Relaxed structures from a DFT study of a regular In-O bond near the interface of amorphous SiO2 on amorphous InGaZnO4 (model 2)

They can include metastable forms and reference structures, such as a clean host or a free molecule. Learned potentials proposed many of the starting structures, and made any amorphous part.

A reaction's end (ClGa20HIn20O150Si35Zn20), relaxed in r2SCAN:
247
Lattice="11 0 0 0 11 0 0 0 26.7144" pbc="T T T"
O 6.993 1.423 0.125
In 8.394 5.763 0.072
In 0.014 9.007 0.076
Zn 9.027 1.132 0.225
O 3.549 9.039 0.155
O 7.26 3.925 0.499
Zn 10.716 3.501 0.6
O 6.72 6.898 0.728
O 6.812 9.477 0.893
Zn 5.913 0.169 1.007
O 9.755 10.523 0.98
Ga 2.557 10.509 1.104
Zn 2.675 7.55 1.235
O 9.739 7.79 1.293
Zn 2.346 2.536 1.71
O 3.959 6.215 1.665
O 4.234 0.043 1.793
O 9.53 2.392 1.772
O 1.448 9.162 1.799
O 1.008 4.061 2
O 1.623 0.834 2.15
O 9.065 5.306 2.076
Zn 10.7 6.524 2.345
In 8.495 9.207 2.258
Zn 10.562 0.711 2.432
In 7.879 3.417 2.563
In 5.715 6.644 2.57
O 3.531 3.313 2.939
O 1.482 6.818 2.919
In 2.827 5.226 3.166
O 6.582 1.973 3.322
O 7.458 7.622 3.438
Ga 4.548 10.243 3.459
O 8.92 10.808 3.516
O 6.734 5.046 3.616
Ga 1.609 8.57 3.625
O 3.516 8.737 3.686
O 6.35 10.169 3.738
In 0.041 3.593 3.776
Ga 8.475 5.963 3.817
Zn 4.802 2.373 3.999
O 0.141 1.623 4.23
Zn 1.899 0.816 4.257
Ga 7.342 0.651 4.407
O 9.124 4.054 4.381
O 4.418 6.242 4.39
O 10.053 6.718 4.401
O 3.841 0.61 4.479
O 0.892 9.998 4.594
O 1.519 4.627 5.05
Zn 10.059 0.081 5.13
Zn 6.863 8.661 5.094
Ga 5.705 5.126 5.301
Ga 3.695 7.699 5.43
O 1.767 7.762 5.522
O 8.608 1.337 5.622
O 4.542 3.626 5.571
O 5.006 8.998 5.939
Ga 2.738 3.602 6.102
In 0.218 6.317 6.102
O 6.619 6.721 6.093
O 8.289 9.56 6.064
O 6.151 0.951 6.204
O 2.327 1.787 6.251
In 9.008 3.24 6.39
O 7.013 4.213 6.376
Ga 1.059 9.467 6.439
In 4.284 0.053 6.494
O 10.953 10.957 6.907
O 3.949 6.654 7.001
O 9.519 5.301 7.096
Zn 6.114 2.678 7.231
O 2.661 9.87 7.232
Zn 7.832 0.383 7.26
Ga 7.703 5.783 7.291
Ga 0.855 1.473 7.384
O 10.857 3.011 7.4
O 10.836 8.306 7.411
Zn 5.538 7.731 7.466
Ga 9.017 8.827 7.545
O 2.762 4.1 7.862
O 8.007 2.267 8.092
O 1.031 6.085 8.158
Ga 2.931 5.938 8.324
O 8.158 7.397 8.323
O 4.382 0.608 8.559
Zn 10.988 4.486 8.668
O 8.337 10.118 8.748
Zn 3.301 2.488 8.825
O 5.356 3.053 8.961
O 7.145 5.237 9.034
O 5.372 8.729 9.022
O 1.629 1.415 9.058
In 3.493 9.709 9.149
Ga 0.621 7.81 9.197
O 2.532 7.743 9.515
Ga 8.562 2.7 9.767
O 4.112 5.74 9.775
Ga 8.668 6.17 9.784
Ga 5.601 4.636 9.872
O 0.472 9.575 9.991
Zn 9.803 10.565 9.974
O 9.914 1.5 10.136
O 9.445 4.381 10.12
O 10.279 7.072 10.201
In 6.998 8.947 10.252
In 5.226 1.333 10.401
Ga 0.649 1.984 10.479
O 3.635 2.632 10.808
O 0.988 3.813 10.771
O 7.308 2.152 11.039
O 3.449 10.595 11.034
Ga 3.644 7.077 11.087
O 7.828 7.122 11.142
O 6.064 10.614 11.268
O 8.7 9.734 11.482
Ga 2.687 3.918 11.604
O 5.835 4.732 11.704
In 1.518 10.118 11.711
O 5.244 7.853 11.829
Zn 10.527 4.662 11.882
O 0.856 1.105 12.066
O 2.922 5.686 12.189
In 9.603 7.938 12.222
O 2.651 8.268 12.24
In 7.622 0.407 12.364
Zn 6.866 3.38 12.604
In 6.629 6.402 12.724
In 4.346 9.628 12.72
O 10.728 6.294 12.806
Zn 1.412 7.039 13.116
O 0.236 9.068 13.258
O 6.141 1.807 13.388
O 2.517 3.424 13.374
O 8.022 4.729 13.432
O 10.3 3.495 13.61
O 8.951 0.786 13.795
O 8.112 7.548 13.806
O 2.369 10.492 13.773
In 0.896 2.099 13.861
In 3.402 5.069 14.217
O 5.536 10.461 14.153
O 5.217 6.2 14.364
Si 9.098 4.145 14.525
Si 1.062 9.855 14.45
Si 5.566 0.988 14.673
O 0.095 0.069 14.977
O 2.093 6.486 15.029
Si 9.45 0.014 15.092
O 4.128 1.58 15.131
O 8.862 9.532 15.231
Si 8.084 8.133 15.314
O 8.222 3.082 15.395
O 3.944 8.233 15.523
O 9.697 5.177 15.642
Si 5.222 7.241 15.642
O 1.638 2.421 15.691
O 6.509 8.171 15.723
O 1.353 8.901 15.716
O 6.537 1.165 15.966
Si 2.449 7.756 15.988
Si 3.157 2.405 16.097
O 3.8 4.008 16.136
O 9.09 0.797 16.449
Si 7.903 1.89 16.435
O 8.761 7.336 16.529
O 5.018 6.248 16.908
Si 9.282 5.901 17.045
Si 4.559 4.785 17.404
O 3.25 1.921 17.625
Cl 10.596 3.246 17.572
O 2.516 7.492 17.567
O 8.097 5.117 17.831
O 5.805 3.92 17.865
O 7.809 2.425 17.957
O 10.435 6.246 18.137
O 0.927 0.72 18.474
Si 7.302 3.865 18.468
H 10.129 2.669 18.621
O 3.569 4.896 18.652
Si 2.216 1.702 18.835
Si 2.575 7.895 19.13
O 10.028 9.727 19.293
O 1.687 3.1 19.413
O 2.951 9.439 19.373
Si 10.996 0.014 19.611
Si 10.857 6.512 19.681
O 1.156 7.463 19.739
O 3.128 0.979 19.962
O 3.698 7.1 19.96
O 7.359 3.881 20.081
Si 3.817 5.511 20.143
O 10.014 1.125 20.317
O 0.171 5.075 20.398
O 9.754 7.396 20.498
Si 2.67 10.541 20.532
Si 9.385 8.969 20.63
Si 1.364 4.005 20.702
O 5.287 5.277 20.687
O 1.076 10.563 20.738
O 7.789 9.053 20.969
O 2.692 4.855 21.094
Si 6.505 4.462 21.337
Si 9.459 0.603 21.772
O 9.902 9.998 21.839
O 7.838 0.546 21.86
O 1.054 2.92 21.852
O 3.312 10.32 21.962
O 5.862 3.272 22.219
O 7.381 5.463 22.22
Si 7.334 10.018 22.227
O 5.754 9.845 22.364
O 10.077 1.549 22.916
Si 4.481 10.573 23.023
Si 0.496 2.282 23.212
O 4.895 1.102 23.303
O 9.649 4.994 23.394
O 8.815 7.406 23.355
Si 8.279 5.874 23.5
Si 5.314 2.627 23.578
O 7.951 9.773 23.716
O 1.405 1.214 24.038
O 3.956 3.338 24.164
O 0.479 3.478 24.281
O 0.961 6.007 24.273
Si 8.917 8.652 24.388
O 3.952 9.944 24.404
Si 10.793 4.905 24.508
O 6.47 2.799 24.716
O 3.227 7.37 24.791
O 10.37 9.107 24.841
O 7.564 5.621 24.896
Si 2.081 6.379 25.383
O 5.604 8.305 25.441
Si 4.026 8.663 25.38
Si 1.226 1.257 25.666
Si 3.48 3.516 25.7
O 8.182 8.177 25.784
O 2.789 4.963 25.888
O 10.24 4.925 26.053
O 10.801 1.81 26.203
O 2.393 2.365 26.254
Si 6.385 2.884 26.34
O 1.564 10.798 26.258
Si 6.757 8.247 26.539
O 4.782 3.165 26.642
O 1.324 7.135 26.592

A reaction's end (ClGa20HIn20O150Si35Zn20), relaxed in r2SCAN:
247
Lattice="11 0 0 0 11 0 0 0 26.7144" pbc="T T T"
O 7.003 1.421 0.143
In 8.395 5.763 0.086
In 0.025 9.013 0.099
Zn 9.037 1.137 0.244
O 3.563 9.041 0.181
O 7.273 3.921 0.512
Zn 10.725 3.506 0.619
O 6.72 6.895 0.748
O 6.827 9.476 0.909
Zn 5.922 0.164 1.018
O 9.765 10.529 1.002
Ga 2.569 10.514 1.126
Zn 2.684 7.554 1.256
O 9.754 7.801 1.322
Zn 2.356 2.544 1.727
O 3.966 6.218 1.688
O 4.246 0.05 1.812
O 9.54 2.398 1.794
O 1.459 9.169 1.821
O 1.016 4.069 2.02
O 9.068 5.314 2.093
O 1.635 0.841 2.17
In 8.506 9.213 2.28
Zn 10.71 6.525 2.362
Zn 10.573 0.717 2.45
In 7.887 3.423 2.579
In 5.72 6.651 2.593
O 1.49 6.824 2.942
O 3.536 3.318 2.962
In 2.835 5.231 3.189
O 6.592 1.982 3.344
O 7.464 7.628 3.458
Ga 4.558 10.251 3.479
O 8.93 10.814 3.537
O 6.741 5.052 3.637
Ga 1.619 8.577 3.645
O 3.526 8.744 3.708
In 0.049 3.599 3.795
Ga 8.482 5.97 3.833
O 6.359 10.175 3.758
Zn 4.811 2.38 4.019
O 0.151 1.629 4.25
Zn 1.91 0.823 4.273
Ga 7.352 0.656 4.423
O 9.132 4.06 4.398
O 4.426 6.249 4.413
O 10.059 6.724 4.42
O 3.851 0.617 4.498
O 0.902 10.006 4.614
Zn 10.07 0.089 5.149
O 1.527 4.634 5.07
Zn 6.87 8.667 5.115
Ga 5.714 5.133 5.323
Ga 3.704 7.707 5.452
O 1.777 7.771 5.543
O 8.615 1.341 5.64
O 4.551 3.633 5.592
O 5.015 9.007 5.962
Ga 2.747 3.61 6.123
In 0.229 6.327 6.116
O 6.628 6.727 6.117
O 8.295 9.567 6.085
O 6.157 0.96 6.226
O 2.339 1.794 6.273
In 9.012 3.245 6.402
O 7.021 4.221 6.399
In 4.289 0.062 6.515
Ga 1.068 9.475 6.459
O 10.962 10.966 6.928
O 3.957 6.664 7.023
O 9.527 5.308 7.115
Zn 7.838 0.388 7.277
Zn 6.12 2.685 7.252
Ga 7.71 5.789 7.316
O 2.67 9.877 7.253
Ga 0.865 1.482 7.403
O 10.861 3.017 7.41
O 10.843 8.314 7.429
Zn 5.546 7.739 7.489
Ga 9.025 8.833 7.565
O 2.77 4.11 7.882
O 8.016 2.274 8.11
O 1.036 6.094 8.174
Ga 2.936 5.948 8.346
O 8.167 7.404 8.346
O 4.388 0.613 8.581
Zn 10.97 4.505 8.658
O 8.348 10.126 8.768
Zn 3.307 2.502 8.851
O 5.361 3.062 8.981
O 5.383 8.733 9.047
O 1.635 1.43 9.079
O 7.154 5.246 9.062
Ga 0.629 7.818 9.215
In 3.503 9.711 9.169
O 2.539 7.747 9.532
Ga 8.572 2.713 9.782
O 4.117 5.747 9.797
Ga 8.675 6.184 9.809
Ga 5.607 4.644 9.896
O 0.487 9.587 10.003
Zn 9.819 10.575 9.986
O 9.461 4.394 10.13
O 9.92 1.512 10.164
O 10.286 7.087 10.222
In 7.011 8.962 10.272
In 5.234 1.336 10.418
Ga 0.657 1.996 10.503
O 3.648 2.636 10.835
O 1.003 3.814 10.821
O 7.314 2.17 11.051
Ga 3.655 7.079 11.112
O 3.465 10.597 11.055
O 7.839 7.14 11.17
O 6.083 10.626 11.288
O 8.718 9.75 11.501
Ga 2.704 3.918 11.642
O 5.832 4.748 11.728
In 1.531 10.123 11.726
Zn 10.54 4.683 11.892
O 5.251 7.859 11.859
O 0.871 1.11 12.088
O 2.935 5.688 12.222
In 9.61 7.953 12.249
O 2.656 8.268 12.254
In 7.649 0.428 12.369
Zn 6.868 3.392 12.614
In 4.354 9.633 12.748
O 10.732 6.308 12.826
In 6.641 6.419 12.752
Zn 1.424 7.035 13.133
O 0.246 9.075 13.272
O 6.173 1.812 13.412
O 2.542 3.422 13.416
O 8.038 4.755 13.403
O 10.322 3.542 13.65
O 8.994 0.837 13.786
O 8.121 7.59 13.85
O 2.395 10.478 13.79
In 0.899 2.125 13.869
O 5.563 10.459 14.171
In 3.42 5.072 14.251
O 5.235 6.199 14.394
Si 9.1 4.206 14.527
Si 1.081 9.851 14.464
Si 5.613 0.982 14.696
O 0.112 0.06 14.985
O 2.096 6.481 15.049
Si 9.473 0.062 15.087
O 4.196 1.582 15.192
O 8.791 9.627 15.267
O 8.221 3.146 15.399
Si 8.074 8.193 15.352
O 3.944 8.229 15.54
O 9.624 5.298 15.615
O 1.665 2.302 15.705
Si 5.223 7.238 15.673
O 1.357 8.897 15.733
O 6.502 8.174 15.767
O 6.623 1.138 15.967
Si 2.45 7.751 16.008
Si 3.176 2.378 16.131
O 3.778 4 16.171
O 9.197 0.917 16.434
Si 7.938 1.944 16.436
O 8.782 7.447 16.59
O 5.001 6.242 16.932
Si 9.252 5.975 17.049
H 10.571 2.162 17.243
Si 4.556 4.774 17.435
Cl 10.696 3.404 17.564
O 2.516 7.489 17.586
O 3.254 1.922 17.668
O 8.073 5.174 17.826
O 5.817 3.915 17.865
O 7.857 2.471 17.954
O 10.431 6.224 18.145
O 0.9 0.767 18.512
Si 7.321 3.897 18.473
O 3.584 4.887 18.694
Si 2.217 1.717 18.88
Si 2.565 7.898 19.148
O 10.01 9.763 19.324
O 2.94 9.442 19.391
O 1.716 3.118 19.462
Si 10.974 0.053 19.657
Si 10.844 6.519 19.692
O 1.138 7.476 19.743
O 3.123 0.974 19.997
O 3.683 7.103 19.984
O 7.352 3.915 20.084
Si 3.808 5.517 20.184
O 10.003 1.137 20.393
O 0.164 5.091 20.418
O 9.737 7.41 20.494
Si 2.659 10.536 20.558
Si 1.35 4.019 20.737
O 5.276 5.294 20.74
Si 9.376 8.985 20.654
O 1.067 10.57 20.76
O 7.781 9.063 20.996
O 2.675 4.875 21.134
Si 6.508 4.472 21.355
Si 9.455 0.6 21.835
O 7.834 0.545 21.926
O 1.028 2.935 21.885
O 9.894 9.989 21.883
O 3.301 10.305 21.987
O 5.878 3.271 22.233
O 7.395 5.465 22.236
Si 7.327 10.013 22.265
O 5.746 9.842 22.392
O 10.077 1.538 22.986
Si 4.472 10.574 23.044
Si 0.494 2.286 23.249
O 4.884 1.107 23.308
O 9.661 4.983 23.418
O 8.838 7.396 23.38
Si 8.291 5.866 23.518
Si 5.321 2.627 23.589
O 7.937 9.749 23.753
O 1.421 1.222 24.063
O 3.968 3.346 24.181
O 0.493 3.481 24.321
O 0.969 6.012 24.295
Si 8.925 8.641 24.414
O 3.954 9.954 24.433
Si 10.804 4.909 24.534
O 6.476 2.787 24.73
O 3.237 7.377 24.813
O 7.568 5.611 24.91
O 10.372 9.113 24.868
Si 2.091 6.384 25.403
Si 4.035 8.669 25.402
O 5.615 8.312 25.46
Si 1.241 1.262 25.689
Si 3.492 3.522 25.717
O 8.194 8.153 25.81
O 2.8 4.968 25.907
O 10.247 4.935 26.078
O 10.816 1.812 26.231
O 2.408 2.37 26.277
O 1.578 10.801 26.28
Si 6.395 2.881 26.353
O 1.334 7.14 26.614
Si 6.766 8.243 26.559
O 4.795 3.17 26.659

A reaction's end (ClGa20HIn20O150Si35Zn20), relaxed in r2SCAN:
247
Lattice="11 0 0 0 11 0 0 0 26.7144" pbc="T T T"
In 0.039 9.034 0.05
O 3.542 9.059 0.114
O 7.055 1.486 0.24
In 8.501 5.848 0.151
Zn 9.081 1.16 0.252
Zn 10.781 3.509 0.611
O 7.277 4.012 0.603
O 6.756 6.953 0.736
O 6.823 9.52 0.913
O 9.793 10.535 1.001
Zn 5.953 0.223 1.079
Ga 2.579 10.521 1.095
Zn 2.692 7.569 1.22
O 9.748 7.777 1.246
Zn 2.402 2.539 1.725
O 3.982 6.242 1.67
O 4.253 0.038 1.808
O 9.588 2.426 1.803
O 1.467 9.172 1.793
O 1.07 4.066 2.012
O 9.142 5.332 2.129
O 1.66 0.846 2.153
In 8.515 9.225 2.25
Zn 10.601 0.722 2.448
Zn 10.729 6.578 2.377
In 7.921 3.435 2.605
In 5.746 6.662 2.564
O 1.509 6.844 2.931
O 3.572 3.327 2.966
In 2.848 5.24 3.158
O 6.611 1.992 3.348
O 7.491 7.648 3.441
Ga 4.564 10.255 3.484
O 8.937 10.825 3.519
O 6.769 5.083 3.635
Ga 1.637 8.597 3.631
O 3.537 8.747 3.7
In 0.064 3.607 3.773
Ga 8.508 5.999 3.846
O 6.367 10.187 3.759
Zn 4.83 2.378 4.037
O 0.159 1.636 4.23
Zn 1.931 0.839 4.269
Ga 7.367 0.661 4.422
O 9.16 4.095 4.41
O 4.432 6.262 4.403
O 10.072 6.779 4.436
O 3.875 0.616 4.514
O 0.922 10.021 4.601
O 1.538 4.665 5.041
Zn 10.065 0.101 5.134
Zn 6.881 8.678 5.11
Ga 5.726 5.168 5.308
Ga 3.708 7.712 5.447
O 1.784 7.791 5.546
O 8.62 1.378 5.632
O 4.579 3.65 5.596
O 5.01 9.021 5.956
Ga 2.758 3.631 6.075
In 0.232 6.356 6.133
O 6.615 6.788 6.111
O 8.311 9.599 6.057
O 6.154 0.983 6.238
O 2.326 1.826 6.191
In 9.004 3.298 6.407
O 7.023 4.279 6.391
In 4.313 0.048 6.545
Ga 1.083 9.501 6.454
O 10.968 10.995 6.898
O 3.955 6.688 7.041
O 9.51 5.38 7.14
Zn 6.089 2.74 7.228
Zn 7.844 0.457 7.278
Ga 0.856 1.538 7.317
Ga 7.694 5.86 7.309
O 2.671 9.898 7.28
O 10.87 3.088 7.371
Zn 5.513 7.795 7.516
O 10.856 8.359 7.454
Ga 9.044 8.884 7.542
O 2.773 4.107 7.838
O 7.964 2.35 8.081
O 1.047 6.144 8.19
Ga 2.924 5.924 8.325
O 8.128 7.504 8.366
O 4.391 0.628 8.63
Zn 10.988 4.534 8.703
O 8.378 10.192 8.739
Zn 3.335 2.516 8.834
O 1.67 1.44 8.968
O 5.362 3.07 8.992
O 7.061 5.364 9.026
O 5.34 8.819 9.062
In 3.418 9.791 9.24
Ga 0.61 7.861 9.264
O 2.518 7.815 9.632
Ga 8.52 2.749 9.763
O 3.994 5.701 9.837
Ga 8.611 6.224 9.821
O 9.903 1.557 9.934
Ga 5.551 4.681 9.865
Zn 9.877 10.618 9.964
O 9.348 4.441 10.144
O 0.524 9.614 10.084
O 10.234 7.119 10.219
In 7.076 9.01 10.152
Ga 0.625 2.033 10.318
In 5.212 1.363 10.487
O 0.909 3.89 10.573
O 3.605 2.701 10.842
O 7.349 2.127 11.075
Ga 3.509 7.09 11.151
O 7.774 7.186 11.191
O 3.41 10.706 11.151
O 6.113 10.596 11.306
Ga 2.563 3.996 11.521
O 8.756 9.787 11.461
O 5.868 4.724 11.662
O 5.154 7.752 11.81
O 0.687 1.137 11.875
Zn 10.507 4.716 11.855
In 1.458 10.211 11.905
O 2.748 5.742 12.207
In 9.521 7.963 12.282
In 7.728 0.413 12.409
O 2.622 8.445 12.42
Zn 6.813 3.381 12.62
In 4.519 9.585 12.571
O 10.682 6.333 12.819
In 6.541 6.39 12.76
O 2.028 3.509 13.212
O 6.181 1.718 13.332
Zn 1.291 7.239 13.266
O 0.14 9.074 13.42
O 10.038 3.435 13.459
O 7.865 4.787 13.549
In 0.658 2.089 13.736
O 8.001 7.64 13.877
O 8.906 0.441 14.062
O 1.39 0.212 14.155
O 5.314 10.44 14.203
In 3.004 5.048 14.27
O 5.01 5.964 14.263
Si 8.988 4.125 14.53
Si 5.451 0.986 14.599
Si 0.632 9.93 14.754
O 4.023 1.71 14.882
O 1.943 6.68 15.082
O 8.126 3.075 15.43
Si 7.911 7.938 15.477
O 4.08 8.121 15.537
Si 8.939 10.75 15.518
O 9.812 5.055 15.602
Si 5.062 6.846 15.635
O 1.723 9.187 15.644
O 7.908 9.527 15.692
O 2.635 3.832 15.821
O 10.436 10.207 15.778
O 6.348 1.181 15.934
O 6.53 7.3 16.005
Si 2.538 7.88 16.015
Si 3.593 2.617 16.151
Cl 0.067 2.514 16.276
Si 7.625 1.986 16.518
O 9.009 7.284 16.47
O 8.716 0.811 16.72
O 4.969 3.288 16.734
O 4.389 5.901 16.755
H 0.144 1.374 16.976
Si 9.627 5.886 17.001
O 2.859 1.68 17.236
Si 4.88 4.631 17.612
O 2.498 7.734 17.612
O 7.459 2.668 17.971
O 8.821 4.941 18.044
O 10.855 6.325 17.98
O 6.32 5.043 18.167
O 0.728 0.639 18.315
Si 2.058 1.628 18.61
Si 7.566 4.136 18.635
O 3.902 4.332 18.848
O 1.47 3.015 19.187
Si 2.69 7.817 19.203
O 9.94 9.654 19.237
Si 10.91 10.928 19.548
Si 10.985 6.489 19.609
O 3.044 0.923 19.668
O 3.783 6.773 19.737
O 3.208 9.268 19.688
O 1.286 7.406 19.884
O 7.518 4.001 20.243
Si 3.865 5.237 20.195
O 9.996 1.042 20.302
O 0.128 5.008 20.287
O 9.782 7.318 20.354
Si 2.704 10.572 20.491
Si 1.26 3.87 20.556
Si 9.358 8.869 20.584
O 1.097 10.478 20.559
O 2.596 4.672 21.008
O 5.213 5.134 21.022
O 7.77 8.926 20.962
Si 6.577 4.445 21.494
Si 9.445 0.504 21.742
O 0.967 2.772 21.711
O 7.824 0.449 21.774
O 9.909 9.897 21.783
O 3.305 10.767 21.953
Si 7.279 9.946 22.163
O 6.106 3.134 22.319
O 5.682 9.837 22.257
O 7.335 5.535 22.377
O 10.059 1.436 22.904
Si 4.494 10.628 23.019
Si 0.473 2.211 23.139
O 9.65 4.997 23.411
O 8.906 7.429 23.398
O 5.102 1.032 23.537
Si 8.322 5.92 23.585
Si 5.479 2.589 23.686
O 7.887 9.743 23.659
O 1.405 1.191 24.008
O 4.088 3.315 24.187
O 0.481 3.446 24.164
O 0.999 5.967 24.269
O 3.882 9.855 24.285
Si 8.921 8.715 24.382
Si 10.823 4.869 24.49
O 6.597 2.866 24.835
O 3.276 7.317 24.804
O 10.355 9.239 24.833
O 7.651 5.704 25.007
Si 4.03 8.654 25.348
Si 2.11 6.346 25.385
O 5.622 8.366 25.441
Si 1.25 1.262 25.637
Si 3.542 3.496 25.703
O 8.196 8.281 25.79
O 2.82 4.928 25.886
O 10.296 4.889 26.044
O 10.837 1.833 26.194
O 2.442 2.343 26.22
O 1.573 10.806 26.253
Si 6.44 2.942 26.447
Si 6.772 8.3 26.543
O 1.345 7.128 26.578
O 4.818 3.169 26.694

A reaction's end (ClGa20HIn20O150Si35Zn20), relaxed in HSE06:
247
Lattice="11 0 0 0 11 0 0 0 26.7144" pbc="T T T"
In 8.342 5.672 0.042
O 6.966 1.377 0.111
In 0.031 9.023 0.107
Zn 9.022 1.126 0.211
O 3.575 9.057 0.152
O 7.25 3.867 0.502
Zn 10.704 3.504 0.623
O 6.734 6.856 0.737
Zn 5.893 0.085 0.946
O 6.845 9.429 0.91
O 9.768 10.54 0.989
Ga 2.571 10.535 1.12
Zn 2.707 7.573 1.24
O 9.809 7.853 1.375
O 9.496 2.384 1.748
Zn 2.336 2.583 1.729
O 3.993 6.25 1.711
O 4.25 0.033 1.812
O 1.487 9.18 1.813
O 0.975 4.082 2.034
O 9.047 5.318 2.053
O 1.647 0.863 2.161
Zn 10.736 6.505 2.334
In 8.531 9.224 2.277
Zn 10.569 0.749 2.426
In 7.898 3.42 2.584
In 5.75 6.655 2.594
O 1.514 6.837 2.939
O 3.51 3.351 2.978
In 2.866 5.271 3.205
O 6.598 2.018 3.38
O 7.475 7.637 3.452
Ga 4.558 10.272 3.491
O 8.926 10.819 3.529
O 6.757 5.068 3.639
Ga 1.634 8.591 3.638
O 3.53 8.768 3.73
In 0.084 3.626 3.84
Ga 8.498 5.976 3.796
O 6.353 10.191 3.776
Zn 4.801 2.404 4.022
O 0.15 1.648 4.221
Zn 1.907 0.83 4.268
Ga 7.358 0.665 4.411
O 9.146 4.051 4.369
O 4.443 6.274 4.42
O 10.082 6.685 4.397
O 3.854 0.631 4.516
O 0.912 10.013 4.61
Zn 10.078 0.112 5.137
O 1.54 4.662 5.082
Zn 6.875 8.679 5.117
Ga 5.73 5.152 5.322
Ga 3.708 7.726 5.458
O 1.777 7.791 5.541
O 8.607 1.343 5.637
O 4.556 3.67 5.588
O 5.02 9.018 5.975
Ga 2.762 3.64 6.132
In 0.238 6.36 6.105
O 6.622 6.729 6.133
O 8.299 9.569 6.095
O 6.151 0.97 6.256
O 2.328 1.837 6.266
In 8.994 3.248 6.377
O 7.033 4.229 6.4
In 4.303 0.065 6.528
Ga 1.083 9.499 6.458
O 10.986 10.991 6.91
O 3.935 6.696 7.034
O 9.529 5.321 7.078
Zn 7.838 0.392 7.275
Zn 6.133 2.699 7.267
Ga 7.719 5.797 7.316
O 2.681 9.893 7.265
Ga 0.864 1.516 7.395
O 10.838 3.031 7.372
O 10.853 8.343 7.432
Zn 5.535 7.744 7.498
Ga 9.033 8.841 7.569
O 2.784 4.138 7.887
O 8.028 2.286 8.112
O 1.022 6.111 8.161
O 8.187 7.403 8.333
Ga 2.923 5.973 8.356
O 4.376 0.622 8.595
Zn 10.899 4.545 8.589
O 8.352 10.124 8.773
Zn 3.295 2.53 8.872
O 5.366 3.081 8.994
O 1.612 1.484 9.077
O 7.144 5.276 9.059
O 5.391 8.746 9.059
Ga 0.619 7.835 9.221
In 3.514 9.71 9.177
O 2.524 7.753 9.538
Ga 8.576 2.72 9.785
O 4.112 5.768 9.804
Ga 8.659 6.21 9.816
Ga 5.603 4.669 9.897
O 0.474 9.595 10.025
Zn 9.807 10.585 10.006
O 9.456 4.411 10.11
O 9.919 1.522 10.181
O 10.269 7.11 10.222
In 7.01 8.995 10.275
In 5.245 1.359 10.402
Ga 0.651 2 10.525
O 3.668 2.648 10.851
O 1.005 3.795 10.895
O 7.32 2.18 11.058
Ga 3.637 7.073 11.134
O 3.443 10.563 11.062
O 7.818 7.167 11.172
O 6.079 10.656 11.268
O 8.695 9.759 11.512
Ga 2.707 3.902 11.678
O 5.852 4.771 11.723
In 1.518 10.114 11.739
Zn 10.534 4.688 11.897
O 5.223 7.862 11.886
O 0.877 1.106 12.105
O 2.942 5.674 12.243
In 9.589 7.965 12.254
O 2.629 8.255 12.261
In 7.625 0.438 12.375
Zn 6.856 3.402 12.62
O 10.708 6.324 12.811
In 6.629 6.435 12.757
In 4.322 9.623 12.754
Zn 1.4 7.035 13.156
O 0.232 9.072 13.282
O 6.166 1.815 13.42
O 8.026 4.749 13.433
O 2.561 3.423 13.452
O 10.308 3.524 13.653
O 8.955 0.783 13.807
O 2.379 10.461 13.794
In 0.905 2.14 13.872
O 8.105 7.593 13.855
O 5.53 10.466 14.151
In 3.417 5.083 14.271
O 5.232 6.197 14.406
Si 9.092 4.183 14.538
Si 1.066 9.847 14.471
Si 5.595 0.979 14.691
O 0.097 0.051 14.992
Si 9.461 0.031 15.105
O 2.096 6.487 15.054
O 4.188 1.588 15.196
O 8.81 9.588 15.31
O 8.218 3.117 15.405
Si 8.071 8.168 15.367
O 9.639 5.252 15.633
O 3.947 8.223 15.55
O 1.658 2.299 15.708
Si 5.222 7.232 15.685
O 1.357 8.894 15.736
O 6.5 8.166 15.783
O 6.607 1.114 15.96
Si 2.452 7.755 16.013
Si 3.167 2.379 16.134
O 3.765 4 16.182
O 9.178 0.893 16.445
Si 7.919 1.916 16.434
O 8.767 7.392 16.587
O 4.998 6.232 16.937
Si 9.255 5.933 17.059
H 10.487 2.145 17.238
Si 4.551 4.768 17.44
Cl 10.674 3.361 17.616
O 2.52 7.483 17.586
O 3.251 1.916 17.666
O 8.076 5.138 17.834
O 5.811 3.906 17.858
O 7.827 2.44 17.951
O 10.426 6.202 18.154
O 0.916 0.754 18.523
Si 7.308 3.87 18.469
O 3.592 4.888 18.704
Si 2.226 1.708 18.884
Si 2.57 7.891 19.145
O 10.029 9.757 19.323
O 2.945 9.434 19.38
O 1.734 3.109 19.47
Si 10.992 0.041 19.664
Si 10.852 6.51 19.692
O 1.143 7.467 19.732
O 3.137 0.962 19.992
O 3.682 7.102 19.989
O 7.333 3.888 20.078
Si 3.815 5.519 20.19
O 10.019 1.124 20.392
O 0.181 5.087 20.417
O 9.753 7.408 20.493
Si 2.674 10.524 20.548
Si 9.394 8.98 20.647
Si 1.364 4.016 20.739
O 5.281 5.301 20.744
O 1.085 10.558 20.763
O 7.801 9.059 20.986
O 2.686 4.872 21.139
Si 6.508 4.466 21.346
Si 9.472 0.591 21.831
O 7.854 0.533 21.928
O 1.035 2.939 21.886
O 9.908 9.982 21.876
O 3.328 10.279 21.968
O 5.876 3.276 22.232
O 7.415 5.457 22.203
Si 7.355 10.001 22.259
O 5.775 9.839 22.379
O 10.088 1.533 22.977
Si 4.495 10.562 23.02
Si 0.498 2.289 23.245
O 4.882 1.101 23.276
O 9.664 4.978 23.412
O 8.844 7.38 23.377
Si 8.293 5.854 23.495
Si 5.313 2.616 23.573
O 7.958 9.729 23.747
O 1.423 1.23 24.06
O 3.962 3.33 24.166
O 0.489 3.483 24.315
O 0.968 6.009 24.299
Si 8.936 8.618 24.414
O 3.994 9.941 24.411
Si 10.802 4.908 24.53
O 6.46 2.762 24.719
O 3.241 7.38 24.793
O 7.545 5.587 24.868
O 10.376 9.088 24.882
Si 2.099 6.388 25.391
Si 4.05 8.662 25.385
O 5.623 8.286 25.467
Si 1.239 1.277 25.684
Si 3.488 3.522 25.697
O 8.206 8.117 25.804
O 2.823 4.978 25.885
O 10.229 4.931 26.065
O 10.814 1.817 26.218
O 2.393 2.394 26.269
Si 6.369 2.838 26.339
O 1.586 10.823 26.277
O 4.78 3.153 26.641
O 1.356 7.141 26.606
Si 6.783 8.203 26.554
